Relaxed crystal structures

Ca4(CN2)N2 (Pnma), relaxed in r2SCAN+rVV10:
{"group": "Pnma", "cell": {"a": 11.399, "b": 3.546, "c": 13.721}, "sites": [["Ca", "4c", 0.1113, 0.25, 0.1736], ["Ca", "4c", 0.1416, 0.25, 0.76], ["Ca", "4c", 0.3771, 0.25, 0.8861], ["Ca", "4c", 0.3794, 0.25, 0.4609], ["C", "4c", 0.3597, 0.25, 0.0884], ["N", "4c", 0.2328, 0.25, 0.3167], ["N", "4c", 0.2656, 0.25, 0.0441], ["N", "4c", 0.4549, 0.25, 0.1317], ["N", "4c", 0.5012, 0.25, 0.6171]]}

Ca3GaN3 (P63/m), relaxed in r2SCAN+rVV10:
{"group": "P6_3/m", "cell": {"a": 7.135, "c": 5.033}, "sites": [["Ca", "6h", 0.3514, 0.0694, 0.25], ["Ga", "2c", "1/3", "2/3", 0.25], ["N", "6h", 0.0824, 0.693, 0.25]]}

Ca4HfN4 (P-1), relaxed in r2SCAN+rVV10:
{"group": "P-1", "cell": {"a": 6.077, "b": 6.082, "c": 9.226, "alpha": 84.94, "beta": 70.78, "gamma": 68.42}, "sites": [["Ca", "2i", 0.0426, 0.2451, 0.4024], ["Ca", "2i", 0.2643, 0.2452, 0.9918], ["Ca", "2i", 0.3087, 0.733, 0.8076], ["Ca", "2i", 0.4508, 0.2638, 0.5742], ["Hf", "2i", 0.1064, 0.7186, 0.2369], ["N", "2i", 0.0743, 0.4884, 0.8021], ["N", "2i", 0.1854, 0.0156, 0.6153], ["N", "2i", 0.3033, 0.5131, 0.3781], ["N", "2i", 0.3052, 0.8472, 0.0481]]}
